Relaxed structures: I41/amd Zr9S2(001) on Cmcm NbB(010)

1 cell of Zr9S2(001) on 9 of NbB(010), with [010] along [001]; the film is strained by +0.9% and −3.0% in the plane and +1.1% along its normal. The learned potential PET-MAD placed the film on the substrate, for up to three pairs of terminations. DFT then relaxed up to 6 Å on each side of the interface, with the rest of the substrate held and the rest of the film rigid, and the same atoms of each slab alone.

The interface (54 B, 54 Nb, 12 S and 54 Zr atoms), relaxed in r2SCAN+rVV10:
174
Lattice="9.4926 0 0 0 9.8767 0 0 0 40.32" pbc="T T F"
Nb 0.788 3.291 7.19
Nb 3.952 3.291 7.19
Nb 7.116 3.291 7.19
Nb 0.788 6.583 7.19
Nb 3.952 6.583 7.19
Nb 7.116 6.583 7.19
Nb 0.788 9.876 7.19
Nb 3.952 9.876 7.19
Nb 7.116 9.876 7.19
B 2.37 1.641 7.927
B 5.535 1.641 7.927
B 8.699 1.641 7.927
B 2.37 4.934 7.927
B 5.535 4.934 7.927
B 8.699 4.934 7.927
B 2.37 8.226 7.927
B 5.535 8.226 7.927
B 8.699 8.226 7.927
B 0.789 1.645 8.912
B 3.954 1.645 8.912
B 7.118 1.645 8.912
B 0.789 4.937 8.912
B 3.954 4.937 8.912
B 7.118 4.937 8.912
B 0.789 8.229 8.912
B 3.954 8.229 8.912
B 7.118 8.229 8.912
Nb 2.374 3.29 9.671
Nb 5.538 3.29 9.671
Nb 8.702 3.29 9.671
Nb 2.374 6.582 9.671
Nb 5.538 6.582 9.671
Nb 8.702 6.582 9.671
Nb 2.374 9.874 9.671
Nb 5.538 9.874 9.671
Nb 8.702 9.874 9.671
Nb 0.791 1.647 11.488
Nb 3.955 1.647 11.488
Nb 7.119 1.647 11.488
Nb 0.791 4.939 11.488
Nb 3.955 4.939 11.488
Nb 7.119 4.939 11.488
Nb 0.791 8.231 11.488
Nb 3.955 8.231 11.488
Nb 7.119 8.231 11.488
B 2.373 0 12.242
B 5.537 0 12.242
B 8.702 0 12.242
B 2.373 3.292 12.242
B 5.537 3.292 12.242
B 8.702 3.292 12.242
B 2.373 6.584 12.242
B 5.537 6.584 12.242
B 8.702 6.584 12.242
B 0.791 0 13.268
B 3.955 0 13.268
B 7.119 0 13.268
B 0.791 3.292 13.268
B 3.955 3.292 13.268
B 7.119 3.292 13.268
B 0.791 6.585 13.268
B 3.955 6.585 13.268
B 7.119 6.585 13.268
Nb 2.369 1.645 14.016
Nb 5.54 1.645 14.017
Nb 8.702 1.645 14.023
Nb 2.372 4.939 14.011
Nb 5.543 4.939 14.014
Nb 8.703 4.938 14.014
Nb 2.369 8.231 14.016
Nb 5.54 8.232 14.017
Nb 8.702 8.232 14.023
Nb 3.952 0 15.834
Nb 0.784 3.288 15.85
Nb 3.952 3.297 15.833
Nb 0.784 6.589 15.85
Nb 3.952 6.581 15.833
Nb 0.776 0 15.87
Nb 7.131 0 15.868
Nb 7.14 3.291 15.865
Nb 7.139 6.587 15.866
B 5.537 1.641 16.585
B 2.366 1.663 16.619
B 2.37 4.939 16.593
B 5.547 4.939 16.587
B 8.705 4.939 16.64
B 2.366 8.214 16.618
B 5.537 8.237 16.587
B 8.707 1.655 16.679
B 8.707 8.22 16.681
B 0.789 4.939 17.546
B 3.941 1.656 17.601
B 3.951 4.939 17.572
B 7.139 4.939 17.633
B 3.942 8.222 17.601
B 7.137 1.646 17.654
B 0.786 1.655 17.654
B 0.786 8.221 17.655
B 7.138 8.231 17.655
Nb 2.39 0 18.35
Nb 5.532 3.271 18.321
Nb 5.533 6.607 18.323
Nb 5.516 0.001 18.363
Nb 2.363 3.321 18.403
Nb 2.366 6.557 18.399
Nb 8.694 0 18.472
Nb 8.733 3.323 18.492
Nb 8.736 6.55 18.499
Zr 4.256 4.942 20.188
Zr 0.966 1.546 20.417
Zr 3.856 1.607 20.397
Zr 6.939 1.698 20.364
Zr 6.957 4.938 20.396
Zr 6.941 8.186 20.364
Zr 0.956 8.325 20.418
Zr 3.847 8.282 20.401
Zr 2.05 4.951 21.251
Zr 9.041 3.5 21.791
Zr 9.023 6.387 21.838
Zr 8.5 0.013 22.211
S 2.01 2.688 22.828
S 2.009 7.207 22.831
Zr 4.639 3.217 22.886
Zr 4.644 6.668 22.882
Zr 5.603 0.015 22.967
S 7.124 2.254 23.005
S 7.11 7.677 23.005
Zr 2.416 0.011 23.194
Zr 9.427 1.863 24.302
Zr 9.42 8.03 24.31
Zr 1.351 4.948 24.386
Zr 7.666 4.88 24.372
Zr 4.56 4.931 25.307
Zr 6.267 2.429 25.496
Zr 2.849 2.493 25.496
Zr 2.848 7.427 25.499
Zr 6.269 7.369 25.495
Zr 4.558 9.87 25.678
Zr 1.226 0.01 26.487
Zr 7.888 9.85 26.486
Zr 9.306 3.246 26.826
Zr 9.302 6.609 26.826
Zr 6.649 4.898 27.616
Zr 2.467 4.957 27.616
S 7.135 2.238 27.919
S 1.964 2.25 27.918
S 1.98 7.616 27.918
S 7.155 7.608 27.919
Zr 4.532 2.705 28.273
Zr 4.585 7.15 28.267
Zr 2.919 9.87 29.02
Zr 6.191 9.862 29.019
Zr 9.304 1.4 29.377
Zr 9.311 8.451 29.374
Zr 2.221 3.062 30.384
Zr 6.886 3.053 30.383
Zr 9.303 4.927 30.393
Zr 2.23 6.805 30.385
Zr 6.892 6.796 30.384
Zr 4.561 4.927 30.461
Zr 4.553 1.389 31.307
Zr 4.559 8.469 31.308
Zr 1.589 9.869 31.674
Zr 7.518 9.867 31.674
Zr 9.299 2.468 32.299
Zr 9.301 7.396 32.297
Zr 1.689 4.932 32.873
Zr 7.422 4.93 32.875
S 2.297 2.299 32.963
S 6.813 2.297 32.962
S 2.294 7.561 32.969
S 6.817 7.563 32.971
Zr 4.556 3.545 33.187
Zr 4.558 6.321 33.181

The strained slab of I41/amd Zr9S2(001) alone (12 S and 54 Zr atoms), relaxed in r2SCAN+rVV10:
66
Lattice="9.4926 0 0 0 9.8767 0 0 0 26.88" pbc="T T F"
Zr 4.642 3.138 6.762
Zr 4.64 6.729 6.763
Zr 4.614 9.872 7.476
Zr 7.072 1.725 7.602
Zr 2.201 1.834 7.574
Zr 2.2 8.034 7.57
Zr 7.069 8.14 7.605
Zr 9.402 9.872 8.385
Zr 9.362 3.56 8.694
Zr 3 4.934 8.704
Zr 6.249 4.935 8.717
Zr 9.364 6.309 8.695
Zr 4.619 2.236 9.647
Zr 4.619 7.632 9.648
S 2.038 2.678 10.002
S 7.197 2.656 10
S 2.042 7.204 10.002
S 7.2 7.199 10.001
Zr 2.51 0.004 10.303
Zr 6.727 9.865 10.33
Zr 9.366 1.733 11.109
Zr 9.365 8.136 11.109
Zr 1.319 4.947 11.407
Zr 7.92 4.922 11.397
Zr 4.62 4.936 12.25
Zr 6.327 2.434 12.439
Zr 2.909 2.498 12.439
Zr 2.908 7.433 12.442
Zr 6.329 7.374 12.439
Zr 4.617 9.875 12.621
Zr 1.286 0.016 13.43
Zr 7.948 9.856 13.429
Zr 9.366 3.252 13.77
Zr 9.362 6.615 13.77
Zr 6.709 4.904 14.56
Zr 2.527 4.963 14.559
S 7.195 2.244 14.863
S 2.024 2.256 14.862
S 2.04 7.622 14.861
S 7.215 7.614 14.862
Zr 4.592 2.71 15.216
Zr 4.645 7.156 15.21
Zr 2.979 9.875 15.963
Zr 6.251 9.868 15.962
Zr 9.364 1.406 16.32
Zr 9.371 8.456 16.317
Zr 2.281 3.067 17.327
Zr 6.946 3.059 17.326
Zr 9.364 4.933 17.336
Zr 2.29 6.811 17.328
Zr 6.952 6.802 17.327
Zr 4.621 4.933 17.404
Zr 4.612 1.395 18.25
Zr 4.619 8.474 18.251
Zr 1.649 9.875 18.617
Zr 7.578 9.873 18.617
Zr 9.359 2.474 19.243
Zr 9.361 7.401 19.24
Zr 1.749 4.938 19.816
Zr 7.482 4.936 19.818
S 2.357 2.305 19.906
S 6.873 2.303 19.905
S 2.354 7.567 19.912
S 6.877 7.569 19.914
Zr 4.616 3.551 20.13
Zr 4.618 6.326 20.124

The interface (54 B, 54 Nb, 12 S and 54 Zr atoms), relaxed in r2SCAN+rVV10:
174
Lattice="9.4926 0 0 0 9.8767 0 0 0 40.32" pbc="T T F"
Nb 0.788 3.291 6.911
Nb 3.952 3.291 6.911
Nb 7.116 3.291 6.911
Nb 0.788 6.583 6.911
Nb 3.952 6.583 6.911
Nb 7.116 6.583 6.911
Nb 0.788 9.876 6.911
Nb 3.952 9.876 6.911
Nb 7.116 9.876 6.911
B 2.37 1.641 7.648
B 5.535 1.641 7.648
B 8.699 1.641 7.648
B 2.37 4.934 7.648
B 5.535 4.934 7.648
B 8.699 4.934 7.648
B 2.37 8.226 7.648
B 5.535 8.226 7.648
B 8.699 8.226 7.648
B 0.789 1.645 8.632
B 3.954 1.645 8.632
B 7.118 1.645 8.632
B 0.789 4.937 8.632
B 3.954 4.937 8.632
B 7.118 4.937 8.632
B 0.789 8.229 8.632
B 3.954 8.229 8.632
B 7.118 8.229 8.632
Nb 2.374 3.29 9.392
Nb 5.538 3.29 9.392
Nb 8.702 3.29 9.392
Nb 2.374 6.582 9.392
Nb 5.538 6.582 9.392
Nb 8.702 6.582 9.392
Nb 2.374 9.874 9.392
Nb 5.538 9.874 9.392
Nb 8.702 9.874 9.392
Nb 0.791 1.647 11.209
Nb 3.955 1.647 11.209
Nb 7.119 1.647 11.209
Nb 0.791 4.939 11.209
Nb 3.955 4.939 11.209
Nb 7.119 4.939 11.209
Nb 0.791 8.231 11.209
Nb 3.955 8.231 11.209
Nb 7.119 8.231 11.209
B 2.373 0 11.963
B 5.537 0 11.963
B 8.702 0 11.963
B 2.373 3.292 11.963
B 5.537 3.292 11.963
B 8.702 3.292 11.963
B 2.373 6.584 11.963
B 5.537 6.584 11.963
B 8.702 6.584 11.963
B 0.791 0 12.989
B 3.955 0 12.989
B 7.119 0 12.989
B 0.791 3.292 12.989
B 3.955 3.292 12.989
B 7.119 3.292 12.989
B 0.791 6.585 12.989
B 3.955 6.585 12.989
B 7.119 6.585 12.989
Nb 2.376 1.646 13.743
Nb 5.535 1.643 13.732
Nb 8.704 1.644 13.735
Nb 2.375 4.938 13.732
Nb 5.535 4.939 13.725
Nb 8.706 4.937 13.726
Nb 2.376 8.234 13.744
Nb 5.535 8.236 13.737
Nb 8.704 8.233 13.734
Nb 7.1 3.27 15.535
Nb 0.799 0.013 15.601
Nb 3.972 0.01 15.607
Nb 7.103 0.002 15.583
Nb 0.79 3.289 15.595
Nb 3.963 3.28 15.581
Nb 0.789 6.581 15.575
Nb 3.966 6.583 15.582
Nb 7.109 6.598 15.553
B 8.693 1.658 16.349
B 2.377 4.928 16.324
B 5.533 4.908 16.298
B 8.694 4.932 16.289
B 8.703 8.223 16.332
B 2.385 1.676 16.384
B 5.534 1.658 16.402
B 2.386 8.23 16.353
B 5.537 8.224 16.414
B 7.104 4.921 17.164
B 7.102 1.663 17.282
B 0.779 4.926 17.326
B 3.98 4.924 17.261
B 7.103 8.217 17.33
B 0.787 1.672 17.402
B 3.984 1.67 17.356
B 0.796 8.223 17.364
B 3.99 8.223 17.414
Nb 2.399 0.009 18.11
Nb 8.628 3.334 18.079
Nb 5.58 6.502 18.122
Nb 2.354 6.564 18.087
Nb 8.686 6.575 18.073
Nb 8.668 9.851 18.089
Nb 5.633 -0.001 18.249
Nb 5.566 3.333 18.214
Nb 2.377 3.373 18.175
S 7.346 5.178 19.918
Zr 0.551 1.561 20.087
Zr 3.918 7.887 20.103
Zr 0.796 8.232 20.077
S 7.463 0.422 20.219
Zr 0.445 4.883 20.249
S 2.954 5.281 20.164
Zr 7.17 7.772 20.359
S 2.781 0.287 20.521
Zr 7.452 2.873 21.005
Zr 2.987 2.867 21.123
Zr 5.213 5.019 21.348
Zr 5.199 0.707 21.415
Zr 7.926 5.5 22.716
Zr 2.364 5.617 22.724
Zr 5.286 7.775 22.679
Zr 8.143 0.241 22.771
Zr 2.108 0.203 22.885
Zr 0.296 7.647 23.028
Zr 0.414 2.958 23.052
Zr 3.665 2.872 23.93
Zr 6.562 2.856 23.857
Zr 5.124 6.056 24.52
Zr 5.135 9.569 24.46
Zr 2.466 7.757 25.038
Zr 7.776 7.816 25.038
S 2.972 0.59 25.34
S 7.289 0.598 25.34
S 2.952 5.096 25.341
S 7.274 5.109 25.34
Zr 0.401 0.132 25.689
Zr 0.348 5.563 25.694
Zr 2.007 2.85 26.427
Zr 8.235 2.844 26.428
Zr 5.142 1.422 26.756
Zr 5.107 4.271 26.758
Zr 5.122 7.787 27.629
Zr 2.723 5.982 27.769
Zr 7.465 5.984 27.765
Zr 2.777 9.589 27.763
Zr 7.523 9.592 27.765
Zr 0.377 7.783 27.911
Zr 0.389 1.391 28.822
Zr 0.366 4.301 28.825
Zr 3.467 2.853 29.116
Zr 6.781 2.85 29.11
Zr 5.129 0.14 29.912
Zr 5.114 5.56 29.914
S 2.517 0.588 30.209
S 7.74 0.594 30.207
S 2.502 5.109 30.213
S 7.725 5.115 30.213
Zr 2.879 7.789 30.448
Zr 7.361 7.791 30.446
Zr 1.712 2.846 31.531
Zr 8.524 2.85 31.53
Zr 0.374 6.087 31.538
Zr 0.378 9.488 31.538
Zr 5.136 2.856 31.877
Zr 5.12 7.792 32.544
Zr 3.406 0.393 32.613
Zr 6.826 0.393 32.604
Zr 3.413 5.303 32.614
Zr 6.818 5.307 32.616
Zr 2.111 7.788 33.433
Zr 8.123 7.79 33.437

The strained slab of I41/amd Zr9S2(001) alone (12 S and 54 Zr atoms), relaxed in r2SCAN+rVV10:
66
Lattice="9.4926 0 0 0 9.8767 0 0 0 26.88" pbc="T T F"
Zr 1.611 8.186 6.686
Zr 8.37 8.188 6.686
S 2.76 0.656 6.992
S 7.222 0.659 6.992
Zr 0.246 1.398 7
Zr 0.243 5.098 7.001
S 2.759 5.838 6.995
S 7.221 5.841 6.994
Zr 2.651 3.247 7.601
Zr 7.33 3.249 7.601
Zr 4.991 1.355 8.278
Zr 4.99 5.141 8.279
Zr 3.582 8.181 8.676
Zr 6.399 8.189 8.676
Zr 0.244 8.187 9.428
Zr 0.244 3.247 9.537
Zr 2.019 0.756 9.565
Zr 7.971 0.764 9.565
Zr 2.009 5.731 9.567
Zr 7.964 5.74 9.566
Zr 3.588 3.246 10.566
Zr 6.393 3.25 10.565
Zr 4.994 0.005 10.903
Zr 4.986 6.489 10.905
Zr 2.335 8.157 11.707
Zr 7.645 8.216 11.706
S 2.841 0.989 12.009
S 7.158 0.998 12.008
S 2.821 5.496 12.01
S 7.142 5.509 12.009
Zr 0.27 0.532 12.358
Zr 0.217 5.963 12.363
Zr 1.876 3.249 13.096
Zr 8.104 3.244 13.097
Zr 5.011 1.822 13.425
Zr 4.976 4.671 13.427
Zr 4.99 8.187 14.298
Zr 2.646 0.112 14.431
Zr 7.393 0.115 14.434
Zr 2.592 6.382 14.438
Zr 7.334 6.383 14.433
Zr 0.246 8.183 14.579
Zr 0.258 1.791 15.491
Zr 0.235 4.701 15.494
Zr 3.336 3.253 15.784
Zr 6.65 3.25 15.778
Zr 4.998 0.54 16.58
Zr 4.983 5.96 16.583
S 2.386 0.988 16.878
S 7.609 0.994 16.876
S 2.371 5.508 16.882
S 7.594 5.515 16.882
Zr 2.748 8.188 17.117
Zr 7.23 8.191 17.115
Zr 0.247 0.011 18.206
Zr 1.581 3.246 18.2
Zr 8.393 3.25 18.199
Zr 0.243 6.487 18.206
Zr 5.005 3.255 18.546
Zr 4.989 8.192 19.212
Zr 3.275 0.793 19.282
Zr 6.695 0.793 19.272
Zr 3.282 5.703 19.282
Zr 6.687 5.707 19.284
Zr 1.98 8.188 20.102
Zr 7.992 8.19 20.106
